Relaxed structures: Fddd Sc2Se3(001) on P4bm Ba2TiSi2O8(110)

3 cells of Sc2Se3(001) on 2 of Ba2TiSi2O8(110), with [010] along [001]; the film is strained by +4.7% and −4.9% in the plane and −0.3% along its normal. The learned potential PET-MAD placed the film on the substrate, for up to three pairs of terminations. DFT then relaxed up to 6 Å on each side of the interface, with the rest of the substrate held and the rest of the film rigid, and the same atoms of each slab alone.

The interface (24 Ba, 96 O, 48 Sc, 72 Se, 24 Si and 12 Ti atoms), relaxed in r2SCAN+rVV10:
276
Lattice="-10.3128 0 0 -5.1564 -12.0694 0 0 0 53.76" pbc="T T F"
O -9.098 -5.479 6.56
O -3.942 -5.479 6.56
Ti -12.697 -5.968 6.964
Ti -7.541 -5.968 6.964
O -12.562 -7.644 7.461
O -7.406 -7.644 7.461
O -12.601 -10.41 7.855
O -7.444 -10.41 7.855
Ba -10.1 -2.912 7.853
Ba -4.943 -2.912 7.853
Si -13.131 -9.009 8.306
Si -7.975 -9.009 8.306
O -12.159 -4.876 8.359
O -7.003 -4.876 8.359
O -6.772 -1.335 8.375
O -1.616 -1.335 8.375
O -9.533 -8.763 8.463
O -4.376 -8.763 8.463
Ba -10.549 -11.016 9.322
Ba -5.392 -11.016 9.322
O -9.303 -4.494 9.704
O -4.147 -4.494 9.704
O -9.155 -1.418 9.662
O -3.999 -1.418 9.662
O -12.362 -8.725 9.802
O -7.205 -8.725 9.802
Si -7.719 -4.521 9.838
Si -2.563 -4.521 9.838
Si -7.555 -1.502 9.758
Si -2.398 -1.502 9.758
Ba -10.24 -7.008 10.153
Ba -5.084 -7.008 10.153
O -7.141 -3.065 10.258
O -1.985 -3.065 10.258
O -12.305 -5.526 10.942
O -7.149 -5.526 10.942
O -6.939 -0.698 11.031
O -1.782 -0.698 11.031
O -9.281 -9.076 11.411
O -4.125 -9.076 11.411
Si -12.852 -9.039 11.353
Si -7.695 -9.039 11.353
Ba -10.193 -2.664 11.892
Ba -5.037 -2.664 11.892
O -12.15 -10.363 11.97
O -6.993 -10.363 11.97
O -12.167 -7.797 12.166
O -7.011 -7.797 12.166
Ti -12.705 -6.035 12.795
O -9.25 -6.035 12.795
Ti -7.548 -6.035 12.795
O -4.093 -6.035 12.795
O -9.25 0 12.795
Ti -7.548 0 12.795
O -4.093 0 12.795
Ti -2.392 0 12.795
O -12.143 -4.32 13.578
O -6.986 -4.32 13.578
O -6.986 -1.715 13.578
O -1.83 -1.715 13.578
Ba -10.325 -9.052 13.722
Ba -5.169 -9.052 13.722
O -9.261 -3.017 14.294
Si -7.669 -3.017 14.267
O -4.104 -3.017 14.294
Si -2.512 -3.017 14.267
O -12.143 -11.287 14.51
O -6.987 -11.287 14.51
O -12.143 -6.817 14.51
O -6.986 -6.817 14.51
O -14.417 -10.57 15.812
Si -12.825 -10.598 15.812
O -9.261 -10.57 15.812
Si -7.669 -10.598 15.812
O -12.218 -9.052 15.812
O -7.062 -9.052 15.812
Si -12.825 -7.506 15.812
O -9.261 -7.534 15.812
Si -7.669 -7.506 15.812
O -4.104 -7.534 15.812
Ba -10.325 -5.108 15.812
Ba -5.169 -5.108 15.812
O -7.062 -3.017 15.812
O -1.905 -3.017 15.812
Ba -10.325 -0.927 15.812
Ba -5.169 -0.927 15.812
O -12.143 -11.287 17.115
O -6.987 -11.287 17.115
O -12.143 -6.817 17.115
O -6.986 -6.817 17.115
O -9.261 -3.017 17.331
O -4.104 -3.017 17.331
Si -7.669 -3.017 17.358
Si -2.512 -3.017 17.358
Ba -10.325 -9.052 17.903
Ba -5.169 -9.052 17.903
O -12.143 -4.32 18.047
O -6.986 -4.32 18.047
O -6.986 -1.715 18.047
O -1.83 -1.715 18.047
Ti -12.705 -6.035 18.83
O -9.25 -6.035 18.83
Ti -7.548 -6.035 18.83
O -4.093 -6.035 18.83
O -9.25 0 18.83
Ti -7.548 0 18.83
O -4.093 0 18.83
Ti -2.392 0 18.83
O -12.304 -10.229 19.401
O -7.084 -10.286 19.472
O -12.134 -7.673 19.746
Ba -10.267 -2.858 19.75
Ba -5.042 -2.672 19.732
O -7.025 -7.727 19.752
Si -7.714 -9.083 20.348
Si -12.874 -9.023 20.29
O -4.155 -8.901 20.329
O -9.31 -8.991 20.426
O -1.712 -0.709 20.5
O -6.886 -0.576 20.531
O -12.154 -5.199 20.583
O -7.094 -5.245 20.589
Ba -5.107 -6.736 21.538
O -6.979 -2.896 21.616
Ba -4.994 -11.1 21.714
Ba -10.287 -6.812 21.694
O -12.36 -9.333 21.823
Si -7.685 -4.376 21.818
Si -2.466 -4.403 21.847
O -4.058 -4.302 21.828
O -1.775 -2.914 21.826
O -7.164 -9.462 21.861
O -9.278 -4.333 21.879
Si -7.474 -1.31 21.868
Si -2.269 -1.31 21.919
O -9.067 -1.354 21.956
O -3.87 -1.269 21.987
Ba -10.15 -10.957 22.227
O -6.642 -0.787 23.119
O -1.414 -0.718 23.117
O -12.17 -5.06 23.235
O -7.026 -4.861 23.233
O -13.39 -7.441 23.334
Si -12.684 -8.928 23.405
O -6.926 -7.452 23.368
Si -7.196 -9.069 23.473
Ba -5.145 -2.703 23.751
O -11.161 -8.829 23.928
O -13.66 -10.03 24.006
Ba -10.236 -2.646 23.976
O -5.934 -9.838 24.069
O -8.652 -9.395 24.059
O -9.279 -6.505 24.436
Ti -7.571 -6.145 24.548
Ti -2.829 -6.018 24.559
O -4.454 -5.397 24.802
Sc -9.808 -8.31 25.34
Sc -4.675 -10.408 25.487
Se -12.739 -11.987 26.212
Se -6.943 -11.936 26.214
Se -7.309 -4.051 26.223
Se -2.063 -4.043 26.28
Se -7.025 -7.783 26.387
Se -12.525 -7.667 26.353
Sc -4.679 -4.414 26.585
Se -9.825 -9.745 27.774
Se -4.722 -2.118 27.904
Sc -12.411 -10.072 28.008
Sc -2.06 -1.785 28.013
Sc -7.263 -10.089 28.059
Se -9.866 -6.06 28.116
Sc -7.354 -1.766 28.074
Se -4.69 -9.853 28.191
Sc -7.356 -5.929 28.288
Se -9.843 -1.938 28.301
Sc -12.347 -5.899 28.412
Se -4.67 -6.016 28.494
Sc -15.005 -11.972 30.031
Se -7.37 -11.995 29.951
Se -12.33 -11.888 29.952
Se -12.455 -8.075 29.973
Sc -9.829 -7.961 30.013
Se -7.223 -7.91 30.047
Se -7.344 -3.923 30.044
Se -2.07 -3.748 30.013
Sc -4.721 -3.86 30.144
Sc -12.435 -9.924 31.902
Sc -7.279 -5.901 31.902
Sc -2.123 -1.878 31.902
Se -4.776 -10.003 31.995
Se -9.785 -9.85 31.998
Se -9.932 -5.98 31.995
Se -4.629 -5.827 31.998
Se -4.776 -1.957 31.995
Se -9.785 -1.804 31.998
Sc -9.857 -11.941 33.802
Sc -4.701 -7.918 33.802
Sc -9.857 -3.894 33.802
Se -7.279 -12.044 33.857
Sc -15.012 -11.935 33.914
Se -12.435 -11.828 33.856
Se -12.436 -8.021 33.857
Sc -9.856 -7.912 33.914
Se -7.278 -7.805 33.856
Se -7.279 -3.998 33.857
Sc -4.7 -3.889 33.914
Se -2.122 -3.782 33.856
Se -9.783 -10.003 35.717
Se -4.778 -9.85 35.717
Se -4.626 -5.98 35.717
Se -9.935 -5.827 35.717
Se -9.782 -1.957 35.717
Se -4.778 -1.804 35.717
Sc -12.436 -9.925 35.811
Sc -7.279 -5.902 35.811
Sc -2.123 -1.879 35.811
Sc -9.858 -11.937 37.636
Sc -4.702 -7.914 37.636
Sc -9.858 -3.891 37.636
Se -7.207 -12.014 37.73
Se -12.51 -11.858 37.73
Se -12.363 -7.991 37.73
Se -7.354 -7.835 37.73
Se -7.207 -3.968 37.73
Se -2.198 -3.812 37.73
Sc -7.278 -9.923 39.533
Sc -12.434 -5.9 39.533
Sc -7.278 -1.877 39.533
Se -9.857 -10.032 39.588
Sc -12.435 -9.928 39.648
Se -4.701 -9.818 39.592
Se -4.701 -6.009 39.588
Sc -7.279 -5.905 39.648
Se -9.857 -5.795 39.592
Se -9.857 -1.986 39.588
Sc -2.123 -1.882 39.648
Se -4.701 -1.771 39.592
Se -7.207 -11.861 41.45
Se -12.363 -7.838 41.45
Se -7.207 -3.815 41.45
Se -12.511 -12.014 41.45
Sc -9.858 -11.937 41.545
Se -7.355 -7.99 41.45
Sc -4.702 -7.914 41.545
Se -2.198 -3.967 41.45
Sc -9.858 -3.891 41.545
Sc -7.283 -9.925 43.282
Sc -12.439 -5.902 43.282
Sc -7.283 -1.879 43.282
Se -9.924 -9.998 43.453
Se -4.639 -9.855 43.457
Se -4.767 -5.975 43.453
Se -9.795 -5.832 43.457
Se -9.924 -1.952 43.453
Se -4.639 -1.808 43.457
Se -12.453 -11.965 45.222
Se -7.272 -11.905 45.226
Se -12.429 -7.882 45.226
Se -7.296 -7.941 45.222
Se -7.272 -3.859 45.226
Se -2.14 -3.918 45.222
Sc -15.019 -11.933 45.387
Sc -9.862 -11.934 45.408
Sc -9.863 -7.91 45.387
Sc -4.706 -7.911 45.408
Sc -9.862 -3.888 45.408
Sc -4.706 -3.887 45.387
Sc -7.284 -9.921 46.876
Sc -12.441 -5.898 46.876
Sc -7.284 -1.875 46.876
Se -9.813 -9.909 47.222
Se -4.754 -9.943 47.225
Se -9.911 -5.92 47.225
Se -4.657 -5.886 47.222
Se -9.813 -1.862 47.222
Se -4.754 -1.897 47.225

The strained slab of Fddd Sc2Se3(001) alone (48 Sc and 72 Se atoms), relaxed in r2SCAN+rVV10:
120
Lattice="-10.3128 0 0 -5.1564 -12.0694 0 0 0 34.56" pbc="T T F"
Se -12.479 -11.945 6.785
Se -7.23 -11.906 6.785
Se -12.386 -7.883 6.785
Se -7.323 -7.921 6.785
Se -7.23 -3.86 6.785
Se -2.167 -3.898 6.785
Sc -15.011 -11.925 7.095
Sc -9.855 -7.902 7.095
Sc -4.698 -3.879 7.095
Sc -12.433 -9.913 8.601
Sc -7.276 -9.911 8.623
Sc -12.432 -5.887 8.623
Sc -7.276 -5.89 8.601
Sc -7.276 -1.866 8.624
Sc -2.12 -1.866 8.601
Se -4.711 -9.965 8.765
Se -9.842 -9.866 8.763
Se -9.867 -5.941 8.765
Se -4.685 -5.842 8.762
Se -4.711 -1.918 8.765
Se -9.842 -1.819 8.763
Se -7.345 -12.005 10.548
Se -12.364 -11.849 10.547
Se -12.502 -7.982 10.548
Se -7.208 -7.825 10.547
Se -7.345 -3.958 10.548
Se -2.051 -3.802 10.547
Sc -15.011 -11.928 10.716
Sc -9.855 -7.905 10.715
Sc -4.698 -3.882 10.715
Sc -12.433 -9.914 12.458
Sc -7.276 -5.891 12.458
Sc -2.12 -1.867 12.458
Se -4.773 -9.992 12.551
Se -9.782 -9.84 12.554
Se -9.929 -5.969 12.551
Se -4.626 -5.816 12.554
Se -4.773 -1.946 12.551
Se -9.782 -1.793 12.554
Se -7.277 -12.033 14.413
Sc -9.854 -11.93 14.358
Se -12.432 -11.818 14.412
Se -12.433 -8.01 14.413
Sc -4.698 -7.907 14.358
Se -7.276 -7.795 14.412
Se -7.277 -3.987 14.413
Sc -9.854 -3.884 14.358
Se -2.119 -3.772 14.412
Sc -15.01 -11.925 14.47
Sc -9.853 -7.902 14.47
Sc -4.697 -3.879 14.47
Se -9.78 -9.993 16.272
Se -4.776 -9.84 16.273
Se -4.623 -5.97 16.272
Se -9.932 -5.816 16.273
Se -9.78 -1.946 16.272
Se -4.775 -1.793 16.273
Sc -12.433 -9.914 16.367
Sc -7.277 -5.891 16.367
Sc -2.12 -1.868 16.367
Sc -9.855 -11.927 18.192
Sc -4.699 -7.904 18.192
Sc -9.855 -3.88 18.192
Se -7.204 -12.004 18.286
Se -12.508 -11.848 18.286
Se -12.36 -7.981 18.286
Se -7.351 -7.825 18.286
Se -7.204 -3.957 18.286
Se -2.195 -3.801 18.286
Se -9.855 -10.022 20.144
Sc -7.275 -9.913 20.089
Se -4.698 -9.807 20.147
Se -4.698 -5.999 20.144
Sc -12.432 -5.89 20.089
Se -9.855 -5.784 20.147
Se -9.855 -1.976 20.144
Sc -7.275 -1.867 20.089
Se -4.698 -1.761 20.147
Sc -12.433 -9.918 20.204
Sc -7.276 -5.894 20.204
Sc -2.12 -1.871 20.204
Se -12.509 -12.003 22.006
Se -7.204 -11.851 22.006
Se -7.352 -7.98 22.006
Se -12.36 -7.828 22.006
Se -2.196 -3.957 22.006
Se -7.204 -3.805 22.006
Sc -9.856 -11.927 22.101
Sc -4.699 -7.903 22.101
Sc -9.856 -3.88 22.101
Sc -7.28 -9.914 23.838
Sc -12.436 -5.891 23.838
Sc -7.28 -1.868 23.838
Se -9.921 -9.988 24.009
Se -4.636 -9.844 24.013
Se -4.764 -5.965 24.009
Se -9.793 -5.821 24.013
Se -9.921 -1.942 24.009
Se -4.636 -1.798 24.013
Se -12.45 -11.954 25.778
Se -7.27 -11.895 25.782
Se -12.426 -7.872 25.782
Se -7.294 -7.931 25.778
Se -2.137 -3.908 25.778
Se -7.27 -3.849 25.782
Sc -15.017 -11.923 25.943
Sc -9.86 -7.899 25.943
Sc -4.704 -3.876 25.943
Sc -9.859 -11.923 25.964
Sc -4.703 -7.9 25.964
Sc -9.859 -3.877 25.964
Sc -7.282 -9.911 27.431
Sc -12.438 -5.888 27.431
Sc -7.282 -1.865 27.431
Se -9.811 -9.898 27.778
Se -4.752 -9.933 27.78
Se -9.908 -5.91 27.78
Se -4.654 -5.875 27.778
Se -9.811 -1.852 27.778
Se -4.752 -1.887 27.78
